Relaxed surfaces of Rb6PtTe2 (Immm)

Miller indices refer to the conventional cell with roughly a = 5.8 Å, b = 17.4 Å, c = 8.2 Å. A slab's termination, or an adsorbate's site, needn't be the most stable one. Unless it was free, the lattice is the bulk crystal's, which may come from another functional.

A (101) slab (2 Pt, 12 Rb and 4 Te atoms), relaxed in r2SCAN+rVV10:
18
Lattice="10.0628 0 0 -4.9784 8.745 0 0 0 23.2375" pbc="T T F"
Rb 0.107 0.184 8.041
Rb 4.82 2.919 8.05
Rb 0.152 5.634 8.05
Te 6.735 5.824 9.121
Te 1.73 8.735 9.121
Pt 1.693 2.911 9.37
Rb 3.299 0.075 10.449
Rb -1.567 2.904 10.449
Rb 3.338 5.74 10.51
Rb 1.741 2.995 12.727
Rb 6.646 5.831 12.788
Rb 1.779 8.66 12.788
Pt 3.386 5.824 13.867
Te 3.349 0.001 14.116
Te -1.656 2.911 14.116
Rb 4.927 3.102 15.187
Rb 0.258 5.816 15.187
Rb 4.972 8.551 15.196

A (101) slab with H added as an adsorbate (1 H, 2 Pt, 12 Rb and 4 Te atoms, net moment 1 μB), relaxed in r2SCAN+rVV10 with the first 9 atoms held:
19
Lattice="10.0628 0 0 -4.9784 8.745 0 0 0 23.2375" pbc="T T F"
Rb 0.107 0.184 6.791
Rb 4.82 2.919 6.8
Rb 0.152 5.634 6.8
Te 6.735 5.824 7.871
Te 1.73 8.735 7.871
Pt 1.693 2.911 8.12
Rb 3.299 0.075 9.199
Rb -1.567 2.904 9.199
Rb 3.338 5.74 9.26
Rb 1.734 2.984 11.533
Rb 6.668 5.84 11.59
Rb 1.776 8.683 11.593
Te 3.354 0.01 12.9
Te -1.652 2.919 12.9
Pt 3.394 5.84 12.917
Rb 4.944 3.093 14.108
Rb 0.239 5.826 14.108
Rb 4.99 8.583 14.121
H 3.397 5.853 14.533
